Relaxed surfaces of SrCaSn (Pnma)

Miller indices refer to the conventional cell with roughly a = 8.4 Å, b = 5.2 Å, c = 9.7 Å. A slab's termination, or an adsorbate's site, needn't be the most stable one. Unless it was free, the lattice is the bulk crystal's, which may come from another functional.

A (010) slab (8 Ca, 8 Sn and 8 Sr atoms), relaxed in r2SCAN+rVV10:
24
Lattice="8.3355 0 0 0 9.5223 0 0 0 23.1122" pbc="T T F"
Ca 1.122 5.901 7.39
Ca 5.29 8.382 7.39
Sn 6.372 5.494 7.766
Sn 2.205 8.79 7.766
Sr 0.144 1.863 7.901
Sr 4.311 2.898 7.901
Sn 6.095 0.892 10.076
Sn 1.927 3.869 10.076
Sr 4.028 6.497 10.183
Sr 8.196 7.786 10.183
Ca 2.885 0.734 10.369
Ca 7.052 4.027 10.369
Ca 1.283 5.495 12.743
Ca 5.451 8.789 12.743
Sr 0.14 1.736 12.929
Sr 4.307 3.025 12.929
Sn 6.408 5.653 13.036
Sn 2.24 8.63 13.036
Sr 4.024 6.624 15.211
Sr 8.192 7.659 15.211
Sn 6.131 0.733 15.346
Sn 1.963 4.028 15.346
Ca 3.046 1.14 15.723
Ca 7.214 3.621 15.723

A (010) slab (12 Ca, 12 Sn and 12 Sr atoms), relaxed in r2SCAN+rVV10 with the first 12 atoms held:
36
Lattice="8.3355 0 0 0 9.5223 0 0 0 28.2536" pbc="T T F"
Sr 0.173 1.753 12.841
Sr 4.341 3.008 12.841
Ca 1.256 5.441 12.841
Sn 6.372 5.789 12.841
Sn 2.205 8.494 12.841
Ca 5.424 8.842 12.841
Ca 2.912 0.68 15.412
Sn 6.131 1.028 15.412
Sn 1.963 3.733 15.412
Ca 7.079 4.081 15.412
Sr 3.995 6.514 15.412
Sr 8.163 7.77 15.412
Ca 1.107 5.926 7.347
Ca 5.274 8.358 7.347
Sn 6.367 5.48 7.698
Sn 2.199 8.803 7.698
Sr 0.137 1.862 7.9
Sr 4.304 2.899 7.9
Sn 6.109 0.917 10.133
Sn 1.941 3.844 10.133
Sr 4.006 6.519 10.201
Sr 8.174 7.764 10.201
Ca 2.906 0.697 10.309
Ca 7.074 4.064 10.309
Ca 1.262 5.458 17.945
Ca 5.43 8.825 17.945
Sr 0.162 1.758 18.053
Sr 4.329 3.003 18.053
Sn 6.395 5.679 18.12
Sn 2.227 8.605 18.12
Sr 4.031 6.623 20.354
Sr 8.199 7.66 20.354
Sn 6.137 0.719 20.556
Sn 1.969 4.042 20.556
Ca 3.061 1.165 20.906
Ca 7.229 3.597 20.906
